Relaxed structures from a DFT study of these cases:
- a 2-atom Au cluster on Al(111)
- a single Au adatom on Al(111)
- a 3-atom Au cluster on Al(111)
- a 4-atom Au cluster on Al(111)
- a 5-atom Au cluster on Al(111)
- a 6-atom Au cluster on Al(111)

They can include metastable forms and reference structures, such as a clean host or a free molecule. Learned potentials proposed many of the starting structures, and made any amorphous part.

A slab (Al64Au), relaxed in r2SCAN+rVV10 with the first 32 atoms held:
65
Lattice="11.284 0 0 5.642 9.7722 0 0 0 25.4" pbc="T T F"
Al 1.41 0.814 2
Al 4.232 0.814 2
Al 7.052 0.814 2
Al 9.874 0.814 2
Al 2.821 3.257 2
Al 5.642 3.257 2
Al 8.463 3.257 2
Al 11.284 3.257 2
Al 4.232 5.7 2
Al 7.052 5.7 2
Al 9.874 5.7 2
Al 12.694 5.7 2
Al 5.642 8.143 2
Al 8.463 8.143 2
Al 11.284 8.143 2
Al 14.105 8.143 2
Al 2.821 1.629 4.303
Al 5.642 1.629 4.303
Al 8.463 1.629 4.303
Al 11.284 1.629 4.303
Al 4.232 4.072 4.303
Al 7.052 4.072 4.303
Al 9.874 4.072 4.303
Al 12.694 4.072 4.303
Al 5.642 6.515 4.303
Al 8.463 6.515 4.303
Al 11.284 6.515 4.303
Al 14.105 6.515 4.303
Al 7.052 8.958 4.303
Al 9.874 8.958 4.303
Al 12.694 8.958 4.303
Al 15.516 8.958 4.303
Al 0.003 0.001 6.587
Al 2.822 0.001 6.587
Al 1.413 2.444 6.582
Al 4.233 2.446 6.586
Al 9.876 2.445 6.587
Al 7.054 2.451 6.58
Al 2.824 4.886 6.586
Al 5.648 4.89 6.584
Al 8.462 4.89 6.583
Al 11.285 4.887 6.587
Al 4.24 7.327 6.58
Al 7.055 7.327 6.583
Al 9.87 7.327 6.58
Al 12.697 7.345 6.628
Al 11.299 9.767 6.628
Al 14.095 9.767 6.628
Al 1.413 0.819 8.898
Al 4.221 0.824 8.905
Al 9.891 0.824 8.907
Al 7.056 0.937 8.93
Al 2.822 3.258 8.898
Al 5.633 3.283 8.901
Al 8.478 3.283 8.902
Al 11.289 3.258 8.898
Al 4.249 5.68 8.901
Al 7.056 5.703 8.899
Al 9.862 5.681 8.901
Al 12.698 5.687 8.906
Al 5.672 8.144 8.901
Al 8.441 8.144 8.901
Al 11.184 8.086 8.93
Al 14.213 8.085 8.929
Au 12.698 8.96 10.703

A slab (Al64Au), relaxed in r2SCAN+rVV10 with the first 32 atoms held:
65
Lattice="11.284 0 0 5.642 9.7722 0 0 0 25.4" pbc="T T F"
Al 1.41 0.814 2
Al 4.232 0.814 2
Al 7.052 0.814 2
Al 9.874 0.814 2
Al 2.821 3.257 2
Al 5.642 3.257 2
Al 8.463 3.257 2
Al 11.284 3.257 2
Al 4.232 5.7 2
Al 7.052 5.7 2
Al 9.874 5.7 2
Al 12.694 5.7 2
Al 5.642 8.143 2
Al 8.463 8.143 2
Al 11.284 8.143 2
Al 14.105 8.143 2
Al 2.821 1.629 4.303
Al 5.642 1.629 4.303
Al 8.463 1.629 4.303
Al 11.284 1.629 4.303
Al 4.232 4.072 4.303
Al 7.052 4.072 4.303
Al 9.874 4.072 4.303
Al 12.694 4.072 4.303
Al 5.642 6.515 4.303
Al 8.463 6.515 4.303
Al 11.284 6.515 4.303
Al 14.105 6.515 4.303
Al 7.052 8.958 4.303
Al 9.874 8.958 4.303
Al 12.694 8.958 4.303
Al 15.516 8.958 4.303
Al 2.822 0.003 6.582
Al 8.467 0.003 6.582
Al 11.286 0.007 6.587
Al 4.236 2.446 6.588
Al 7.053 2.446 6.588
Al 9.881 2.442 6.587
Al 12.692 2.442 6.587
Al 2.826 4.888 6.587
Al 8.463 4.888 6.588
Al 11.286 4.886 6.582
Al 4.235 7.329 6.587
Al 7.054 7.329 6.588
Al 9.878 7.332 6.587
Al 12.695 7.332 6.587
Al 11.286 9.771 6.587
Al 5.645 4.888 6.658
Al 1.413 0.818 8.908
Al 4.228 0.797 8.9
Al 7.063 0.797 8.899
Al 9.879 0.818 8.908
Al 2.802 3.247 8.899
Al 5.646 3.164 8.932
Al 8.49 3.246 8.898
Al 11.288 3.258 8.908
Al 9.898 5.707 8.9
Al 12.677 5.707 8.9
Al 4.152 5.75 8.932
Al 7.139 5.751 8.932
Al 11.287 8.146 8.899
Al 5.646 8.173 8.898
Al 8.48 8.162 8.9
Al 14.095 8.162 8.899
Au 5.646 4.889 10.731

A slab (Al64Au), relaxed in RPBE with the first 32 atoms held:
65
Lattice="11.4993 0 0 5.7497 9.9587 0 0 0 25.8846" pbc="T T F"
Al 1.437 0.83 2.038
Al 4.313 0.83 2.038
Al 7.187 0.83 2.038
Al 10.062 0.83 2.038
Al 2.875 3.319 2.038
Al 5.75 3.319 2.038
Al 8.624 3.319 2.038
Al 11.499 3.319 2.038
Al 4.313 5.809 2.038
Al 7.187 5.809 2.038
Al 10.062 5.809 2.038
Al 12.936 5.809 2.038
Al 5.75 8.298 2.038
Al 8.625 8.298 2.038
Al 11.499 8.298 2.038
Al 14.374 8.298 2.038
Al 2.875 1.66 4.385
Al 5.75 1.66 4.385
Al 8.625 1.66 4.385
Al 11.499 1.66 4.385
Al 4.313 4.15 4.385
Al 7.187 4.15 4.385
Al 10.062 4.15 4.385
Al 12.936 4.15 4.385
Al 5.75 6.639 4.385
Al 8.625 6.639 4.385
Al 11.499 6.639 4.385
Al 14.374 6.639 4.385
Al 7.187 9.129 4.385
Al 10.062 9.129 4.385
Al 12.936 9.129 4.385
Al 15.812 9.129 4.385
Al 11.498 -0.001 6.688
Al 1.437 2.49 6.68
Al 4.314 2.489 6.688
Al 7.187 2.489 6.686
Al 10.06 2.489 6.688
Al 5.751 4.98 6.682
Al 8.623 4.98 6.682
Al 11.499 4.981 6.688
Al 14.374 4.981 6.688
Al 7.187 7.468 6.682
Al 10.063 7.47 6.686
Al 12.937 7.489 6.747
Al 15.811 7.47 6.686
Al 11.516 9.949 6.747
Al 14.357 9.949 6.747
Al 8.626 9.958 6.687
Al 1.437 0.831 9.028
Al 4.3 0.837 9.044
Al 10.074 0.837 9.044
Al 2.873 3.319 9.028
Al 5.737 3.343 9.036
Al 8.636 3.343 9.036
Al 11.5 3.319 9.028
Al 4.326 5.787 9.036
Al 7.187 5.809 9.029
Al 10.047 5.787 9.036
Al 12.937 5.795 9.044
Al 5.776 8.298 9.036
Al 8.598 8.298 9.036
Al 7.187 0.954 9.106
Al 11.392 8.237 9.106
Al 14.482 8.237 9.106
Au 12.937 9.129 10.94

A slab (Al64Au), relaxed in PBEsol with the first 32 atoms held:
65
Lattice="11.3542 0 0 5.6771 9.833 0 0 0 25.558" pbc="T T F"
Al 1.419 0.819 2.012
Al 4.258 0.819 2.012
Al 7.096 0.819 2.012
Al 9.935 0.819 2.012
Al 2.838 3.277 2.012
Al 5.677 3.277 2.012
Al 8.516 3.277 2.012
Al 11.354 3.277 2.012
Al 4.258 5.735 2.012
Al 7.096 5.735 2.012
Al 9.935 5.735 2.012
Al 12.773 5.735 2.012
Al 5.677 8.194 2.012
Al 8.516 8.194 2.012
Al 11.354 8.194 2.012
Al 14.193 8.194 2.012
Al 2.838 1.639 4.33
Al 5.677 1.639 4.33
Al 8.516 1.639 4.33
Al 11.354 1.639 4.33
Al 4.258 4.097 4.33
Al 7.096 4.097 4.33
Al 9.935 4.097 4.33
Al 12.773 4.097 4.33
Al 5.677 6.556 4.33
Al 8.516 6.556 4.33
Al 11.354 6.556 4.33
Al 14.193 6.556 4.33
Al 7.096 9.014 4.33
Al 9.935 9.014 4.33
Al 12.773 9.014 4.33
Al 15.613 9.014 4.33
Al 2.839 0 6.615
Al 11.353 0 6.615
Al 1.419 2.458 6.608
Al 4.258 2.458 6.615
Al 7.096 2.463 6.608
Al 9.934 2.458 6.615
Al 5.678 4.918 6.608
Al 8.514 4.918 6.608
Al 11.354 4.918 6.615
Al 14.192 4.917 6.615
Al 4.262 7.372 6.608
Al 7.096 7.373 6.608
Al 9.931 7.372 6.608
Al 12.773 7.391 6.666
Al 11.368 9.825 6.666
Al 14.178 9.825 6.666
Al 1.419 0.821 8.931
Al 2.837 3.277 8.932
Al 5.664 3.304 8.936
Al 8.528 3.304 8.936
Al 11.355 3.277 8.931
Al 4.274 5.711 8.935
Al 7.096 5.736 8.93
Al 9.918 5.711 8.936
Al 5.706 8.192 8.935
Al 8.486 8.192 8.936
Al 4.249 0.824 8.952
Al 9.943 0.824 8.953
Al 7.096 0.955 8.98
Al 12.773 5.726 8.952
Al 11.237 8.127 8.98
Al 14.31 8.126 8.98
Au 12.773 9.014 10.72

A slab (Al64Au2), relaxed in r2SCAN+rVV10 with the first 32 atoms held:
66
Lattice="11.284 0 0 5.642 9.7722 0 0 0 25.4" pbc="T T F"
Al 1.41 0.814 2
Al 4.232 0.814 2
Al 7.052 0.814 2
Al 9.874 0.814 2
Al 2.821 3.257 2
Al 5.642 3.257 2
Al 8.463 3.257 2
Al 11.284 3.257 2
Al 4.232 5.7 2
Al 7.052 5.7 2
Al 9.874 5.7 2
Al 12.694 5.7 2
Al 5.642 8.143 2
Al 8.463 8.143 2
Al 11.284 8.143 2
Al 14.105 8.143 2
Al 2.821 1.629 4.303
Al 5.642 1.629 4.303
Al 8.463 1.629 4.303
Al 11.284 1.629 4.303
Al 4.232 4.072 4.303
Al 7.052 4.072 4.303
Al 9.874 4.072 4.303
Al 12.694 4.072 4.303
Al 5.642 6.515 4.303
Al 8.463 6.515 4.303
Al 11.284 6.515 4.303
Al 14.105 6.515 4.303
Al 7.052 8.958 4.303
Al 9.874 8.958 4.303
Al 12.694 8.958 4.303
Al 15.516 8.958 4.303
Al 2.803 0.004 6.594
Al 5.665 0.005 6.595
Al 8.471 0 6.584
Al 11.281 0 6.584
Al 1.418 2.434 6.625
Al 4.234 2.436 6.641
Al 7.05 2.434 6.627
Al 9.876 2.446 6.577
Al 5.645 4.9 6.568
Al 8.468 4.886 6.574
Al 11.283 4.886 6.574
Al 14.107 4.9 6.567
Al 7.049 7.331 6.576
Al 9.876 7.323 6.573
Al 12.703 7.332 6.575
Al 15.518 7.343 6.577
Al 4.235 0.668 8.851
Al 9.878 0.822 8.896
Al 8.48 3.272 8.898
Al 11.275 3.271 8.897
Al 2.806 3.382 8.902
Al 5.666 3.381 8.904
Al 4.235 5.747 8.883
Al 7.069 5.723 8.882
Al 9.877 5.694 8.885
Al 12.685 5.723 8.88
Al 5.634 8.129 8.895
Al 8.451 8.099 8.88
Al 11.304 8.099 8.879
Al 14.122 8.129 8.894
Al 1.307 0.76 8.961
Al 7.166 0.76 8.961
Au 2.833 1.672 10.719
Au 5.639 1.67 10.719

A slab (Al64Au2), relaxed in r2SCAN+rVV10 with the first 32 atoms held:
66
Lattice="11.284 0 0 5.642 9.7722 0 0 0 25.4" pbc="T T F"
Al 1.41 0.814 2
Al 4.232 0.814 2
Al 7.052 0.814 2
Al 9.874 0.814 2
Al 2.821 3.257 2
Al 5.642 3.257 2
Al 8.463 3.257 2
Al 11.284 3.257 2
Al 4.232 5.7 2
Al 7.052 5.7 2
Al 9.874 5.7 2
Al 12.694 5.7 2
Al 5.642 8.143 2
Al 8.463 8.143 2
Al 11.284 8.143 2
Al 14.105 8.143 2
Al 2.821 1.629 4.303
Al 5.642 1.629 4.303
Al 8.463 1.629 4.303
Al 11.284 1.629 4.303
Al 4.232 4.072 4.303
Al 7.052 4.072 4.303
Al 9.874 4.072 4.303
Al 12.694 4.072 4.303
Al 5.642 6.515 4.303
Al 8.463 6.515 4.303
Al 11.284 6.515 4.303
Al 14.105 6.515 4.303
Al 7.052 8.958 4.303
Al 9.874 8.958 4.303
Al 12.694 8.958 4.303
Al 15.516 8.958 4.303
Al 2.823 0.002 6.585
Al 5.642 0.001 6.585
Al 1.421 2.439 6.578
Al 4.231 2.442 6.585
Al 7.042 2.437 6.573
Al 9.876 2.444 6.608
Al 2.829 4.887 6.579
Al 5.636 4.886 6.579
Al 8.466 4.886 6.605
Al 11.286 4.886 6.609
Al 4.233 7.33 6.581
Al 7.051 7.336 6.579
Al 9.875 7.342 6.575
Al 12.7 7.335 6.579
Al 5.647 9.767 6.579
Al 14.103 9.766 6.579
Al 1.421 0.8 8.899
Al 4.232 0.816 8.906
Al 7.043 0.796 8.896
Al 9.875 0.789 8.884
Al 8.384 3.208 8.897
Al 11.361 3.216 8.914
Al 2.84 3.259 8.899
Al 5.622 3.257 8.896
Al 4.235 5.704 8.897
Al 7.034 5.713 8.883
Al 12.721 5.715 8.885
Al 9.88 5.793 8.903
Al 5.642 8.142 8.896
Al 14.11 8.143 8.898
Al 8.455 8.162 8.897
Al 11.296 8.162 8.897
Au 9.853 4.077 10.699
Au 9.678 4.111 13.216

A slab (Al64Au2), relaxed in RPBE with the first 32 atoms held:
66
Lattice="11.4993 0 0 5.7497 9.9587 0 0 0 25.8846" pbc="T T F"
Al 1.437 0.83 2.038
Al 4.313 0.83 2.038
Al 7.187 0.83 2.038
Al 10.062 0.83 2.038
Al 2.875 3.319 2.038
Al 5.75 3.319 2.038
Al 8.624 3.319 2.038
Al 11.499 3.319 2.038
Al 4.313 5.809 2.038
Al 7.187 5.809 2.038
Al 10.062 5.809 2.038
Al 12.936 5.809 2.038
Al 5.75 8.298 2.038
Al 8.625 8.298 2.038
Al 11.499 8.298 2.038
Al 14.374 8.298 2.038
Al 2.875 1.66 4.385
Al 5.75 1.66 4.385
Al 8.625 1.66 4.385
Al 11.499 1.66 4.385
Al 4.313 4.15 4.385
Al 7.187 4.15 4.385
Al 10.062 4.15 4.385
Al 12.936 4.15 4.385
Al 5.75 6.639 4.385
Al 8.625 6.639 4.385
Al 11.499 6.639 4.385
Al 14.374 6.639 4.385
Al 7.187 9.129 4.385
Al 10.062 9.129 4.385
Al 12.936 9.129 4.385
Al 15.812 9.129 4.385
Al 2.86 0.012 6.717
Al 5.764 0.012 6.717
Al 8.623 0.004 6.687
Al 11.501 0.004 6.687
Al 1.451 2.474 6.747
Al 7.173 2.474 6.747
Al 10.062 2.49 6.677
Al 2.876 4.982 6.673
Al 5.748 4.982 6.673
Al 8.624 4.974 6.673
Al 11.499 4.974 6.673
Al 7.184 7.471 6.673
Al 10.061 7.466 6.676
Al 12.94 7.471 6.673
Al 15.811 7.478 6.674
Al 4.312 2.475 6.775
Al 10.061 0.837 9.028
Al 8.634 3.328 9.031
Al 11.488 3.328 9.031
Al 7.199 5.828 9.01
Al 10.061 5.8 9.009
Al 12.924 5.828 9.009
Al 4.312 5.854 9.017
Al 5.737 8.28 9.024
Al 8.608 8.253 9.017
Al 11.515 8.253 9.016
Al 14.385 8.28 9.024
Al 4.311 0.677 9.054
Al 1.323 0.768 9.138
Al 7.3 0.768 9.138
Al 2.859 3.443 9.079
Al 5.764 3.443 9.079
Au 2.852 1.706 10.955
Au 5.771 1.706 10.954

A slab (Al64Au2), relaxed in PBEsol with the first 32 atoms held:
66
Lattice="11.3542 0 0 5.6771 9.833 0 0 0 25.558" pbc="T T F"
Al 1.419 0.819 2.012
Al 4.258 0.819 2.012
Al 7.096 0.819 2.012
Al 9.935 0.819 2.012
Al 2.838 3.277 2.012
Al 5.677 3.277 2.012
Al 8.516 3.277 2.012
Al 11.354 3.277 2.012
Al 4.258 5.735 2.012
Al 7.096 5.735 2.012
Al 9.935 5.735 2.012
Al 12.773 5.735 2.012
Al 5.677 8.194 2.012
Al 8.516 8.194 2.012
Al 11.354 8.194 2.012
Al 14.193 8.194 2.012
Al 2.838 1.639 4.33
Al 5.677 1.639 4.33
Al 8.516 1.639 4.33
Al 11.354 1.639 4.33
Al 4.258 4.097 4.33
Al 7.096 4.097 4.33
Al 9.935 4.097 4.33
Al 12.773 4.097 4.33
Al 5.677 6.556 4.33
Al 8.516 6.556 4.33
Al 11.354 6.556 4.33
Al 14.193 6.556 4.33
Al 7.096 9.014 4.33
Al 9.935 9.014 4.33
Al 12.773 9.014 4.33
Al 15.613 9.014 4.33
Al 2.816 0.005 6.628
Al 5.699 0.005 6.629
Al 8.518 0.003 6.614
Al 11.351 0.003 6.614
Al 9.935 2.461 6.607
Al 5.677 4.926 6.596
Al 8.517 4.912 6.602
Al 11.353 4.912 6.602
Al 14.193 4.926 6.596
Al 7.092 7.376 6.602
Al 9.935 7.369 6.603
Al 12.778 7.376 6.601
Al 15.612 7.386 6.602
Al 1.427 2.445 6.665
Al 4.258 2.449 6.681
Al 7.088 2.445 6.666
Al 4.257 0.653 8.89
Al 9.935 0.827 8.934
Al 8.524 3.285 8.942
Al 11.346 3.285 8.942
Al 9.935 5.726 8.915
Al 4.258 5.784 8.917
Al 7.11 5.757 8.914
Al 12.76 5.757 8.914
Al 8.497 8.147 8.923
Al 11.372 8.147 8.923
Al 5.664 8.176 8.927
Al 14.205 8.176 8.927
Al 1.303 0.757 9.022
Al 7.213 0.757 9.023
Al 2.823 3.409 8.957
Al 5.692 3.409 8.957
Au 2.862 1.671 10.745
Au 5.653 1.671 10.744

A slab (Al64Au2), relaxed in RPBE with the first 32 atoms held:
66
Lattice="11.4993 0 0 5.7497 9.9587 0 0 0 25.8846" pbc="T T F"
Al 1.437 0.83 2.038
Al 4.313 0.83 2.038
Al 7.187 0.83 2.038
Al 10.062 0.83 2.038
Al 2.875 3.319 2.038
Al 5.75 3.319 2.038
Al 8.624 3.319 2.038
Al 11.499 3.319 2.038
Al 4.313 5.809 2.038
Al 7.187 5.809 2.038
Al 10.062 5.809 2.038
Al 12.936 5.809 2.038
Al 5.75 8.298 2.038
Al 8.625 8.298 2.038
Al 11.499 8.298 2.038
Al 14.374 8.298 2.038
Al 2.875 1.66 4.385
Al 5.75 1.66 4.385
Al 8.625 1.66 4.385
Al 11.499 1.66 4.385
Al 4.313 4.15 4.385
Al 7.187 4.15 4.385
Al 10.062 4.15 4.385
Al 12.936 4.15 4.385
Al 5.75 6.639 4.385
Al 8.625 6.639 4.385
Al 11.499 6.639 4.385
Al 14.374 6.639 4.385
Al 7.187 9.129 4.385
Al 10.062 9.129 4.385
Al 12.936 9.129 4.385
Al 15.812 9.129 4.385
Al 2.876 0.002 6.687
Al 5.749 0 6.686
Al 1.444 2.486 6.683
Al 4.311 2.489 6.687
Al 7.179 2.485 6.677
Al 10.063 2.496 6.72
Al 2.88 4.979 6.68
Al 5.744 4.979 6.679
Al 8.631 4.976 6.718
Al 11.495 4.976 6.722
Al 4.313 7.469 6.683
Al 7.186 7.475 6.679
Al 10.063 7.478 6.679
Al 12.94 7.474 6.68
Al 5.753 9.955 6.68
Al 14.372 9.954 6.68
Al 1.447 0.815 9.035
Al 4.311 0.831 9.044
Al 7.176 0.811 9.032
Al 10.062 0.803 9.017
Al 2.893 3.321 9.036
Al 5.728 3.319 9.031
Al 4.314 5.812 9.032
Al 7.166 5.822 9.015
Al 12.963 5.824 9.019
Al 5.749 8.298 9.031
Al 8.615 8.318 9.032
Al 11.511 8.317 9.033
Al 14.378 8.298 9.033
Al 8.545 3.27 9.057
Al 11.576 3.278 9.073
Al 10.067 5.901 9.063
Au 10.044 4.153 10.918
Au 9.977 4.165 13.509

A slab (Al64Au2), relaxed in PBEsol with the first 32 atoms held:
66
Lattice="11.3542 0 0 5.6771 9.833 0 0 0 25.558" pbc="T T F"
Al 1.419 0.819 2.012
Al 4.258 0.819 2.012
Al 7.096 0.819 2.012
Al 9.935 0.819 2.012
Al 2.838 3.277 2.012
Al 5.677 3.277 2.012
Al 8.516 3.277 2.012
Al 11.354 3.277 2.012
Al 4.258 5.735 2.012
Al 7.096 5.735 2.012
Al 9.935 5.735 2.012
Al 12.773 5.735 2.012
Al 5.677 8.194 2.012
Al 8.516 8.194 2.012
Al 11.354 8.194 2.012
Al 14.193 8.194 2.012
Al 2.838 1.639 4.33
Al 5.677 1.639 4.33
Al 8.516 1.639 4.33
Al 11.354 1.639 4.33
Al 4.258 4.097 4.33
Al 7.096 4.097 4.33
Al 9.935 4.097 4.33
Al 12.773 4.097 4.33
Al 5.677 6.556 4.33
Al 8.516 6.556 4.33
Al 11.354 6.556 4.33
Al 14.193 6.556 4.33
Al 7.096 9.014 4.33
Al 9.935 9.014 4.33
Al 12.773 9.014 4.33
Al 15.613 9.014 4.33
Al 2.84 0.002 6.611
Al 5.676 0 6.611
Al 1.428 2.454 6.606
Al 4.257 2.457 6.611
Al 7.086 2.452 6.6
Al 9.936 2.462 6.64
Al 2.844 4.917 6.606
Al 5.672 4.917 6.606
Al 8.52 4.915 6.638
Al 11.353 4.915 6.642
Al 4.258 7.375 6.608
Al 7.095 7.38 6.606
Al 9.936 7.387 6.602
Al 12.778 7.379 6.606
Al 5.681 9.829 6.606
Al 14.191 9.827 6.606
Al 1.43 0.803 8.933
Al 4.257 0.82 8.94
Al 7.085 0.799 8.93
Al 9.936 0.795 8.922
Al 8.43 3.224 8.939
Al 2.859 3.278 8.933
Al 5.654 3.277 8.93
Al 4.26 5.739 8.931
Al 7.08 5.746 8.923
Al 12.796 5.749 8.925
Al 9.94 5.836 8.944
Al 5.677 8.192 8.931
Al 8.506 8.214 8.931
Al 11.366 8.214 8.931
Al 14.197 8.193 8.932
Al 11.436 3.233 8.956
Au 9.915 4.104 10.724
Au 9.759 4.164 13.24

A slab (Al64Au3), relaxed in r2SCAN+rVV10 with the first 32 atoms held:
67
Lattice="11.284 0 0 5.642 9.7722 0 0 0 25.4" pbc="T T F"
Al 1.41 0.814 2
Al 4.232 0.814 2
Al 7.052 0.814 2
Al 9.874 0.814 2
Al 2.821 3.257 2
Al 5.642 3.257 2
Al 8.463 3.257 2
Al 11.284 3.257 2
Al 4.232 5.7 2
Al 7.052 5.7 2
Al 9.874 5.7 2
Al 12.694 5.7 2
Al 5.642 8.143 2
Al 8.463 8.143 2
Al 11.284 8.143 2
Al 14.105 8.143 2
Al 2.821 1.629 4.303
Al 5.642 1.629 4.303
Al 8.463 1.629 4.303
Al 11.284 1.629 4.303
Al 4.232 4.072 4.303
Al 7.052 4.072 4.303
Al 9.874 4.072 4.303
Al 12.694 4.072 4.303
Al 5.642 6.515 4.303
Al 8.463 6.515 4.303
Al 11.284 6.515 4.303
Al 14.105 6.515 4.303
Al 7.052 8.958 4.303
Al 9.874 8.958 4.303
Al 12.694 8.958 4.303
Al 15.516 8.958 4.303
Al 2.825 0.003 6.562
Al 5.638 0.003 6.562
Al 8.478 0.019 6.598
Al 11.27 0.019 6.599
Al 4.231 2.439 6.562
Al 7.058 2.446 6.568
Al 12.69 2.447 6.569
Al 9.875 2.453 6.585
Al 5.666 4.891 6.598
Al 8.472 4.883 6.584
Al 11.277 4.882 6.585
Al 14.082 4.89 6.598
Al 7.061 7.308 6.599
Al 9.874 7.324 6.569
Al 12.686 7.308 6.598
Al 4.233 7.33 6.656
Al 1.446 0.847 8.874
Al 4.237 0.818 8.869
Al 7.026 0.845 8.87
Al 2.814 3.218 8.871
Al 5.656 3.22 8.87
Al 8.46 3.256 8.884
Al 11.289 3.258 8.892
Al 4.234 5.553 8.86
Al 9.876 5.704 8.891
Al 5.778 8.223 8.864
Al 8.509 8.158 8.874
Al 11.246 8.157 8.871
Al 13.978 8.22 8.86
Al 9.876 0.952 8.974
Al 7.173 5.635 8.974
Al 12.58 5.635 8.974
Au 5.664 6.505 10.747
Au 14.089 6.506 10.747
Au 15.518 8.982 10.747

A slab (Al64Au3), relaxed in r2SCAN+rVV10 with the first 32 atoms held:
67
Lattice="11.284 0 0 5.642 9.7722 0 0 0 25.4" pbc="T T F"
Al 1.41 0.814 2
Al 4.232 0.814 2
Al 7.052 0.814 2
Al 9.874 0.814 2
Al 2.821 3.257 2
Al 5.642 3.257 2
Al 8.463 3.257 2
Al 11.284 3.257 2
Al 4.232 5.7 2
Al 7.052 5.7 2
Al 9.874 5.7 2
Al 12.694 5.7 2
Al 5.642 8.143 2
Al 8.463 8.143 2
Al 11.284 8.143 2
Al 14.105 8.143 2
Al 2.821 1.629 4.303
Al 5.642 1.629 4.303
Al 8.463 1.629 4.303
Al 11.284 1.629 4.303
Al 4.232 4.072 4.303
Al 7.052 4.072 4.303
Al 9.874 4.072 4.303
Al 12.694 4.072 4.303
Al 5.642 6.515 4.303
Al 8.463 6.515 4.303
Al 11.284 6.515 4.303
Al 14.105 6.515 4.303
Al 7.052 8.958 4.303
Al 9.874 8.958 4.303
Al 12.694 8.958 4.303
Al 15.516 8.958 4.303
Al 2.825 0.012 6.557
Al 8.464 0.013 6.557
Al 11.287 0.018 6.564
Al 4.229 2.438 6.566
Al 7.06 2.438 6.566
Al 9.88 2.455 6.573
Al 12.693 2.455 6.573
Al 5.644 4.878 6.56
Al 8.486 4.894 6.599
Al 11.287 4.891 6.589
Al 14.088 4.894 6.598
Al 4.229 7.32 6.634
Al 7.06 7.32 6.634
Al 9.871 7.323 6.616
Al 12.702 7.323 6.616
Al 11.286 9.77 6.566
Al 4.248 0.829 8.872
Al 7.045 0.829 8.871
Al 1.411 0.853 8.872
Al 9.882 0.853 8.871
Al 2.813 3.219 8.876
Al 5.646 3.183 8.862
Al 8.481 3.219 8.875
Al 11.289 3.234 8.897
Al 4.248 5.554 8.861
Al 7.046 5.554 8.861
Al 5.648 8.25 8.895
Al 11.289 8.164 8.901
Al 8.489 8.269 8.889
Al 14.089 8.269 8.888
Al 9.95 5.653 8.963
Al 12.631 5.653 8.963
Au 8.417 6.575 10.717
Au 14.161 6.577 10.717
Au 5.647 6.589 10.797

A slab (Al64Au3), relaxed in r2SCAN+rVV10 with the first 32 atoms held:
67
Lattice="11.284 0 0 5.642 9.7722 0 0 0 25.4" pbc="T T F"
Al 1.41 0.814 2
Al 4.232 0.814 2
Al 7.052 0.814 2
Al 9.874 0.814 2
Al 2.821 3.257 2
Al 5.642 3.257 2
Al 8.463 3.257 2
Al 11.284 3.257 2
Al 4.232 5.7 2
Al 7.052 5.7 2
Al 9.874 5.7 2
Al 12.694 5.7 2
Al 5.642 8.143 2
Al 8.463 8.143 2
Al 11.284 8.143 2
Al 14.105 8.143 2
Al 2.821 1.629 4.303
Al 5.642 1.629 4.303
Al 8.463 1.629 4.303
Al 11.284 1.629 4.303
Al 4.232 4.072 4.303
Al 7.052 4.072 4.303
Al 9.874 4.072 4.303
Al 12.694 4.072 4.303
Al 5.642 6.515 4.303
Al 8.463 6.515 4.303
Al 11.284 6.515 4.303
Al 14.105 6.515 4.303
Al 7.052 8.958 4.303
Al 9.874 8.958 4.303
Al 12.694 8.958 4.303
Al 15.516 8.958 4.303
Al 1.427 2.433 6.548
Al 5.631 -0.001 6.578
Al 4.236 2.449 6.576
Al 7.041 2.453 6.566
Al 9.868 2.461 6.59
Al 5.636 4.902 6.58
Al 8.475 4.897 6.633
Al 11.269 4.902 6.614
Al 14.106 4.894 6.577
Al 7.044 7.344 6.596
Al 9.876 7.323 6.593
Al 12.684 7.329 6.58
Al 15.521 7.343 6.598
Al 5.647 9.765 6.62
Al 8.465 9.767 6.578
Al 14.09 9.768 6.564
Al 9.768 0.849 8.837
Al 11.413 3.235 8.824
Al 1.513 0.813 8.899
Al 4.252 0.811 8.892
Al 7.007 0.806 8.879
Al 2.868 3.269 8.88
Al 5.611 3.269 8.886
Al 8.338 3.253 8.904
Al 4.22 5.707 8.901
Al 7.024 5.717 8.898
Al 12.709 5.709 8.891
Al 8.489 8.129 8.893
Al 11.286 8.143 8.908
Al 14.072 8.139 8.886
Al 9.862 5.761 9.022
Al 5.639 8.096 8.998
Au 11.215 0.131 10.726
Au 9.945 3.904 10.707
Au 10.665 2.062 12.427
